Relaxed surfaces of NiWO4 (P2/c)

Miller indices refer to the conventional cell with roughly a = 4.6 Å, b = 5.7 Å, c = 4.9 Å, beta = 90.0°. A slab's termination, or an adsorbate's site, needn't be the most stable one. Unless it was free, the lattice is the bulk crystal's, which may come from another functional.

A (010) slab (8 Ni, 32 O and 8 W atoms), relaxed in r2SCAN+U:
48
Lattice="4.9181 0 0 -0.0055 9.2214 0 0 0 24.6957" pbc="T T F"
O 4.621 1.142 7.441
O 2.735 3.482 7.441
O 4.615 5.749 7.443
O 2.734 8.096 7.441
Ni 1.22 0.007 7.723
Ni 1.216 4.616 7.723
W 3.678 2.312 8.439
W 3.675 6.923 8.439
O 2.151 1.288 8.897
O 0.289 3.335 8.898
O 2.145 5.9 8.894
O 0.287 7.946 8.895
O 4.572 1.322 10.12
O 2.785 3.304 10.118
O 4.568 5.932 10.119
O 2.784 7.913 10.118
W 1.221 2.311 10.535
W 1.218 6.921 10.531
Ni 3.683 0.005 11.437
Ni 3.679 4.615 11.437
O 1.967 1.125 11.655
O 0.478 3.497 11.658
O 1.963 5.734 11.651
O 0.475 8.107 11.654
O 4.427 1.123 13.059
O 2.938 3.495 13.059
O 4.423 5.733 13.06
O 2.936 8.106 13.064
Ni 1.225 0.004 13.278
Ni 1.221 4.614 13.278
W 3.683 2.309 14.181
W 3.68 6.919 14.184
O 2.118 1.316 14.596
O 0.331 3.298 14.596
O 2.114 5.926 14.597
O 0.329 7.908 14.597
O 4.614 1.283 15.818
O 2.753 3.329 15.819
O 4.61 5.892 15.819
O 2.751 7.939 15.822
W 1.224 2.305 16.276
W 1.221 6.914 16.277
Ni 3.681 4.609 16.993
Ni 3.679 9.22 16.992
O 2.166 1.133 17.273
O 0.282 3.476 17.274
O 2.162 5.742 17.275
O 0.28 8.087 17.274

A (010) slab with OH added as an adsorbate (1 H, 8 Ni, 33 O and 8 W atoms, net moment 3 μB), relaxed in r2SCAN+U with the first 16 atoms held:
50
Lattice="4.9181 0 0 -0.0055 9.2214 0 0 0 24.6957" pbc="T T F"
O 4.555 1.186 6.088
O 2.806 3.433 6.089
O 4.553 5.797 6.089
O 2.803 8.043 6.088
Ni 1.223 0.004 6.492
Ni 1.22 4.615 6.492
W 3.681 2.309 7.16
W 3.678 6.921 7.16
O 2.148 1.276 7.644
O 0.295 3.343 7.644
O 2.145 5.887 7.644
O 0.292 7.954 7.644
O 4.591 1.307 8.844
O 2.769 3.312 8.844
O 4.589 5.917 8.844
O 2.767 7.923 8.844
W 1.221 2.312 9.282
W 1.22 6.917 9.282
Ni 3.682 0.005 10.166
Ni 3.68 4.615 10.18
O 1.972 1.127 10.399
O 0.469 3.492 10.405
O 1.97 5.734 10.402
O 0.468 8.105 10.397
O 4.422 1.123 11.805
O 2.926 3.487 11.803
O 4.433 5.736 11.803
O 2.933 8.108 11.781
Ni 1.222 0.004 12.011
Ni 1.22 4.615 12.03
W 3.652 2.29 12.927
W 3.688 6.94 12.913
O 2.102 1.306 13.347
O 2.139 5.925 13.341
O 0.331 7.931 13.333
O 0.295 3.305 13.36
O 2.729 3.353 14.547
O 2.786 7.97 14.531
O 4.564 1.269 14.586
O 4.612 5.918 14.563
W 1.178 2.337 15.023
W 1.246 6.942 15.009
Ni 3.668 4.633 15.69
Ni 3.66 0.009 15.825
O 2.07 1.234 16.107
O 0.323 3.46 16.105
O 2.103 5.816 16.093
O 0.43 8.096 16.101
H 1.903 8.556 17.356
O 2.876 8.593 17.493

A (010) slab with OH added as an adsorbate (1 H, 8 Ni, 33 O and 8 W atoms, net moment 1 μB), relaxed in r2SCAN+U with the first 16 atoms held:
50
Lattice="4.9181 0 0 -0.0055 9.2214 0 0 0 24.6957" pbc="T T F"
O 4.555 1.186 6.088
O 2.806 3.433 6.089
O 4.553 5.797 6.089
O 2.803 8.043 6.088
Ni 1.223 0.004 6.492
Ni 1.22 4.615 6.492
W 3.681 2.309 7.16
W 3.678 6.921 7.16
O 2.148 1.276 7.644
O 0.295 3.343 7.644
O 2.145 5.887 7.644
O 0.292 7.954 7.644
O 4.591 1.307 8.844
O 2.769 3.312 8.844
O 4.589 5.917 8.844
O 2.767 7.923 8.844
W 1.221 2.311 9.282
W 1.219 6.919 9.283
Ni 3.682 0.006 10.167
Ni 3.68 4.614 10.177
O 1.971 1.126 10.402
O 0.47 3.492 10.405
O 1.969 5.735 10.403
O 0.469 8.105 10.4
O 4.424 1.122 11.803
O 2.927 3.485 11.797
O 4.433 5.737 11.799
O 2.931 8.107 11.783
Ni 1.222 0.006 12.018
Ni 1.22 4.612 12.026
W 3.659 2.295 12.924
W 3.688 6.937 12.911
O 2.141 5.917 13.341
O 0.324 7.927 13.344
O 2.112 1.303 13.355
O 0.295 3.311 13.356
O 2.734 3.349 14.544
O 2.782 7.952 14.538
O 4.581 1.271 14.577
O 4.616 5.901 14.557
W 1.182 2.335 15.028
W 1.248 6.912 15.01
Ni 3.672 4.62 15.694
Ni 3.67 9.21 15.814
O 2.057 1.242 16.127
O 0.326 3.464 16.104
O 2.111 5.798 16.098
O 0.44 8.059 16.122
H 1.818 8.452 17.284
O 2.748 8.672 17.54

A (010) slab with O added as an adsorbate (8 Ni, 33 O and 8 W atoms), relaxed in r2SCAN+U with the first 16 atoms held:
49
Lattice="4.9181 0 0 -0.0055 9.2214 0 0 0 24.6957" pbc="T T F"
O 4.555 1.186 6.088
O 2.806 3.433 6.089
O 4.553 5.797 6.089
O 2.803 8.043 6.088
Ni 1.223 0.004 6.492
Ni 1.22 4.615 6.492
W 3.681 2.309 7.16
W 3.678 6.921 7.16
O 2.148 1.276 7.644
O 0.295 3.343 7.644
O 2.145 5.887 7.644
O 0.292 7.954 7.644
O 4.591 1.307 8.844
O 2.769 3.312 8.844
O 4.589 5.917 8.844
O 2.767 7.923 8.844
W 1.22 2.315 9.282
W 1.221 6.917 9.281
Ni 3.683 0.004 10.161
Ni 3.68 4.618 10.18
O 1.974 1.129 10.397
O 0.472 3.494 10.41
O 1.968 5.735 10.407
O 0.468 8.105 10.393
O 4.423 1.124 11.8
O 2.927 3.489 11.808
O 4.427 5.726 11.812
O 2.938 8.103 11.779
Ni 1.225 0.002 12.001
Ni 1.22 4.619 12.037
W 3.656 2.289 12.925
W 3.698 6.945 12.921
O 2.102 1.306 13.342
O 0.34 7.93 13.319
O 0.3 3.286 13.373
O 2.138 5.935 13.361
O 2.792 7.982 14.529
O 4.559 1.248 14.588
O 2.74 3.348 14.557
O 4.619 5.924 14.566
W 1.207 2.31 15.026
W 1.261 6.952 15.021
Ni 3.68 4.638 15.702
Ni 3.71 0.022 15.847
O 0.379 8.13 16.041
O 2.13 1.195 16.073
O 0.338 3.422 16.104
O 2.085 5.8 16.088
O 3.16 8.413 17.329

A (010) slab with O added as an adsorbate (8 Ni, 33 O and 8 W atoms), relaxed in r2SCAN+U with the first 16 atoms held:
49
Lattice="4.9181 0 0 -0.0055 9.2214 0 0 0 24.6957" pbc="T T F"
O 4.555 1.186 6.088
O 2.806 3.433 6.089
O 4.553 5.797 6.089
O 2.803 8.043 6.088
Ni 1.223 0.004 6.492
Ni 1.22 4.615 6.492
W 3.681 2.309 7.16
W 3.678 6.921 7.16
O 2.148 1.276 7.644
O 0.295 3.343 7.644
O 2.145 5.887 7.644
O 0.292 7.954 7.644
O 4.591 1.307 8.844
O 2.769 3.312 8.844
O 4.589 5.917 8.844
O 2.767 7.923 8.844
W 1.221 2.311 9.282
W 1.219 6.918 9.283
Ni 3.683 0.003 10.163
Ni 3.675 4.614 10.176
O 1.975 1.126 10.398
O 0.47 3.493 10.404
O 1.965 5.737 10.409
O 0.471 8.104 10.403
O 4.437 1.133 11.773
O 2.926 3.495 11.81
O 4.416 5.727 11.788
O 2.935 8.102 11.782
Ni 1.232 0.001 12.016
Ni 1.213 4.614 12.035
W 3.696 2.302 12.91
W 3.675 6.918 12.916
O 2.136 1.302 13.337
O 0.345 7.886 13.347
O 0.31 3.314 13.363
O 2.131 5.891 13.395
O 4.612 1.237 14.488
O 4.589 5.889 14.488
O 2.782 7.965 14.498
O 2.743 3.341 14.597
W 1.243 2.246 15.025
W 1.218 6.923 15.012
Ni 3.685 0.002 15.672
Ni 3.825 4.571 15.688
O 0.397 8.138 15.987
O 2.11 1.128 16.098
O 0.288 3.239 16.145
O 2.58 6.103 16.271
O 1.232 5.57 16.399

A (010) slab with O added as an adsorbate (8 Ni, 33 O and 8 W atoms, net moment 2 μB), relaxed in r2SCAN+U with the first 16 atoms held:
49
Lattice="4.9181 0 0 -0.0055 9.2214 0 0 0 24.6957" pbc="T T F"
O 4.555 1.186 6.088
O 2.806 3.433 6.089
O 4.553 5.797 6.089
O 2.803 8.043 6.088
Ni 1.223 0.004 6.492
Ni 1.22 4.615 6.492
W 3.681 2.309 7.16
W 3.678 6.921 7.16
O 2.148 1.276 7.644
O 0.295 3.343 7.644
O 2.145 5.887 7.644
O 0.292 7.954 7.644
O 4.591 1.307 8.844
O 2.769 3.312 8.844
O 4.589 5.917 8.844
O 2.767 7.923 8.844
W 1.221 2.311 9.282
W 1.219 6.919 9.283
Ni 3.683 0.008 10.168
Ni 3.678 4.612 10.175
O 1.97 1.125 10.401
O 0.469 3.492 10.403
O 1.969 5.736 10.404
O 0.469 8.105 10.402
O 4.421 1.122 11.804
O 2.924 3.488 11.793
O 4.435 5.734 11.798
O 2.933 8.103 11.784
Ni 1.221 0.011 12.02
Ni 1.22 4.606 12.027
W 3.664 2.305 12.925
W 3.694 6.935 12.907
O 2.147 5.914 13.347
O 0.328 7.921 13.345
O 2.109 1.305 13.353
O 0.291 3.313 13.353
O 2.739 3.342 14.549
O 2.779 7.951 14.535
O 4.572 1.273 14.576
O 4.625 5.896 14.565
W 1.2 2.305 15.038
W 1.258 6.901 15.015
Ni 3.694 4.598 15.703
Ni 3.673 9.209 15.79
O 2.069 1.204 16.115
O 0.343 3.44 16.114
O 2.122 5.781 16.095
O 0.438 8.059 16.112
O 3.429 7.934 17.336

A (010) slab with O2H added as an adsorbate (1 H, 8 Ni, 34 O and 8 W atoms), relaxed in r2SCAN+U with the first 16 atoms held:
51
Lattice="4.9181 0 0 -0.0055 9.2214 0 0 0 24.6957" pbc="T T F"
O 4.555 1.186 6.088
O 2.806 3.433 6.089
O 4.553 5.797 6.089
O 2.803 8.043 6.088
Ni 1.223 0.004 6.492
Ni 1.22 4.615 6.492
W 3.681 2.309 7.16
W 3.678 6.921 7.16
O 2.148 1.276 7.644
O 0.295 3.343 7.644
O 2.145 5.887 7.644
O 0.292 7.954 7.644
O 4.591 1.307 8.844
O 2.769 3.312 8.844
O 4.589 5.917 8.844
O 2.767 7.923 8.844
W 1.221 2.311 9.281
W 1.219 6.918 9.282
Ni 3.683 0.007 10.169
Ni 3.678 4.613 10.176
O 1.972 1.126 10.399
O 0.468 3.492 10.402
O 1.971 5.736 10.403
O 0.468 8.105 10.398
O 4.421 1.12 11.808
O 2.922 3.484 11.793
O 4.434 5.734 11.796
O 2.935 8.108 11.795
Ni 1.223 0.011 12.014
Ni 1.22 4.61 12.026
W 3.654 2.299 12.926
W 3.701 6.935 12.912
O 2.147 5.919 13.344
O 0.343 7.919 13.33
O 2.1 1.305 13.352
O 0.287 3.311 13.35
O 2.73 3.352 14.537
O 4.565 1.272 14.588
O 4.619 5.904 14.555
O 2.802 7.95 14.559
W 1.183 2.322 15.032
W 1.257 6.925 15.01
Ni 3.673 4.618 15.675
Ni 3.675 -0.001 15.848
O 2.073 1.244 16.115
O 0.324 3.456 16.111
O 2.092 5.778 16.116
O 0.434 8.079 16.061
O 2.918 8.403 17.535
O 3.433 7.21 17.883
H 2.652 6.723 18.211

A (010) slab with O2H added as an adsorbate (1 H, 8 Ni, 34 O and 8 W atoms, net moment 1 μB), relaxed in r2SCAN+U with the first 16 atoms held:
51
Lattice="4.9181 0 0 -0.0055 9.2214 0 0 0 24.6957" pbc="T T F"
O 4.555 1.186 6.088
O 2.806 3.433 6.089
O 4.553 5.797 6.089
O 2.803 8.043 6.088
Ni 1.223 0.004 6.492
Ni 1.22 4.615 6.492
W 3.681 2.309 7.16
W 3.678 6.921 7.16
O 2.148 1.276 7.644
O 0.295 3.343 7.644
O 2.145 5.887 7.644
O 0.292 7.954 7.644
O 4.591 1.307 8.844
O 2.769 3.312 8.844
O 4.589 5.917 8.844
O 2.767 7.923 8.844
W 1.221 2.311 9.282
W 1.219 6.919 9.282
Ni 3.682 0.006 10.168
Ni 3.679 4.615 10.176
O 1.972 1.126 10.4
O 0.469 3.493 10.402
O 1.97 5.736 10.402
O 0.468 8.105 10.399
O 4.424 1.122 11.803
O 2.924 3.486 11.793
O 4.433 5.737 11.796
O 2.932 8.108 11.793
Ni 1.223 0.008 12.018
Ni 1.219 4.614 12.027
W 3.663 2.302 12.921
W 3.695 6.935 12.914
O 2.142 5.919 13.345
O 0.333 7.923 13.337
O 2.11 1.305 13.354
O 0.294 3.311 13.351
O 2.735 3.346 14.54
O 4.58 1.271 14.577
O 4.62 5.896 14.551
O 2.793 7.945 14.558
W 1.194 2.316 15.033
W 1.254 6.913 15.018
Ni 3.678 4.615 15.667
Ni 3.678 9.214 15.805
O 2.08 1.23 16.12
O 0.328 3.446 16.114
O 2.099 5.78 16.116
O 0.422 8.061 16.086
O 2.885 8.365 17.609
O 3.548 7.33 18.109
H 2.968 7.017 18.828

A (010) slab with O2H added as an adsorbate (1 H, 8 Ni, 34 O and 8 W atoms, net moment 1 μB), relaxed in r2SCAN+U with the first 16 atoms held:
51
Lattice="4.9181 0 0 -0.0055 9.2214 0 0 0 24.6957" pbc="T T F"
O 4.555 1.186 6.088
O 2.806 3.433 6.089
O 4.553 5.797 6.089
O 2.803 8.043 6.088
Ni 1.223 0.004 6.492
Ni 1.22 4.615 6.492
W 3.681 2.309 7.16
W 3.678 6.921 7.16
O 2.148 1.276 7.644
O 0.295 3.343 7.644
O 2.145 5.887 7.644
O 0.292 7.954 7.644
O 4.591 1.307 8.844
O 2.769 3.312 8.844
O 4.589 5.917 8.844
O 2.767 7.923 8.844
W 1.221 2.313 9.281
W 1.22 6.916 9.282
Ni 3.684 0.006 10.161
Ni 3.679 4.616 10.183
O 1.975 1.13 10.399
O 0.468 3.489 10.408
O 1.965 5.73 10.403
O 0.467 8.107 10.392
O 4.427 1.121 11.811
O 2.931 3.477 11.808
O 4.417 5.722 11.818
O 2.926 8.105 11.758
Ni 1.226 0.012 12.005
Ni 1.213 4.608 12.034
W 3.667 2.292 12.933
W 3.673 6.953 12.909
O 2.116 5.911 13.336
O 0.323 7.933 13.301
O 2.117 1.306 13.358
O 0.311 3.284 13.38
O 2.768 7.956 14.476
O 4.59 1.256 14.62
O 2.75 3.364 14.551
O 4.611 5.95 14.579
W 1.228 2.319 15.043
W 1.266 6.969 14.97
Ni 3.692 4.646 15.694
Ni 3.819 0.174 15.971
O 2.208 1.242 16.091
O 0.363 3.443 16.117
O 2.105 5.855 16.075
O 0.469 8.225 16.05
H 1.469 8.623 17.199
O 3.345 8.58 17.59
O 2.099 8.496 18.009

A (010) slab with O2H added as an adsorbate (1 H, 8 Ni, 34 O and 8 W atoms, net moment 1 μB), relaxed in r2SCAN+U with the first 16 atoms held:
51
Lattice="4.9181 0 0 -0.0055 9.2214 0 0 0 24.6957" pbc="T T F"
O 4.555 1.186 6.088
O 2.806 3.433 6.089
O 4.553 5.797 6.089
O 2.803 8.043 6.088
Ni 1.223 0.004 6.492
Ni 1.22 4.615 6.492
W 3.681 2.309 7.16
W 3.678 6.921 7.16
O 2.148 1.276 7.644
O 0.295 3.343 7.644
O 2.145 5.887 7.644
O 0.292 7.954 7.644
O 4.591 1.307 8.844
O 2.769 3.312 8.844
O 4.589 5.917 8.844
O 2.767 7.923 8.844
W 1.221 2.312 9.282
W 1.22 6.918 9.283
Ni 3.683 0.008 10.165
Ni 3.679 4.613 10.179
O 1.97 1.125 10.4
O 0.469 3.493 10.403
O 1.969 5.736 10.405
O 0.469 8.104 10.401
O 4.421 1.12 11.801
O 2.925 3.485 11.794
O 4.435 5.735 11.807
O 2.933 8.105 11.783
Ni 1.221 0.011 12.015
Ni 1.22 4.606 12.027
W 3.661 2.299 12.925
W 3.699 6.946 12.911
O 2.107 1.3 13.348
O 2.146 5.916 13.347
O 0.333 7.923 13.344
O 0.29 3.31 13.352
O 2.738 3.336 14.546
O 2.802 7.938 14.544
O 4.574 1.261 14.575
O 4.629 5.896 14.571
W 1.189 2.304 15.03
W 1.271 6.883 15.005
Ni 3.693 4.591 15.697
Ni 3.665 9.198 15.823
O 2.057 1.201 16.11
O 0.339 3.438 16.112
O 2.123 5.776 16.096
O 0.489 8.072 16.12
H 1.347 8.417 17.381
O 3.203 8.428 17.706
O 1.982 8.408 18.188

A (010) slab (8 Ni, 32 O and 8 W atoms), relaxed in r2SCAN+U with the first 16 atoms held:
48
Lattice="4.9181 0 0 -0.0055 9.2214 0 0 0 24.6957" pbc="T T F"
O 4.555 1.186 6.088
O 2.806 3.433 6.089
O 4.553 5.797 6.089
O 2.803 8.043 6.088
Ni 1.223 0.004 6.492
Ni 1.22 4.615 6.492
W 3.681 2.309 7.16
W 3.678 6.921 7.16
O 2.148 1.276 7.644
O 0.295 3.343 7.644
O 2.145 5.887 7.644
O 0.292 7.954 7.644
O 4.591 1.307 8.844
O 2.769 3.312 8.844
O 4.589 5.917 8.844
O 2.767 7.923 8.844
W 1.222 2.31 9.283
W 1.219 6.92 9.283
Ni 3.682 0.004 10.17
Ni 3.679 4.615 10.172
O 1.971 1.125 10.403
O 0.471 3.493 10.403
O 1.969 5.736 10.403
O 0.469 8.105 10.403
O 4.43 1.124 11.793
O 2.931 3.492 11.792
O 4.428 5.735 11.794
O 2.928 8.103 11.792
Ni 1.223 0.005 12.026
Ni 1.22 4.615 12.026
W 3.681 2.309 12.913
W 3.679 6.921 12.913
O 2.134 1.306 13.352
O 0.312 3.31 13.351
O 2.128 5.919 13.351
O 0.307 7.923 13.352
O 4.608 1.275 14.552
O 2.755 3.342 14.551
O 4.605 5.885 14.551
O 2.753 7.952 14.554
W 1.223 2.308 15.035
W 1.22 6.917 15.036
Ni 3.684 0.003 15.706
Ni 3.68 4.613 15.705
O 2.098 1.187 16.107
O 0.348 3.432 16.107
O 2.094 5.795 16.11
O 0.345 8.042 16.106
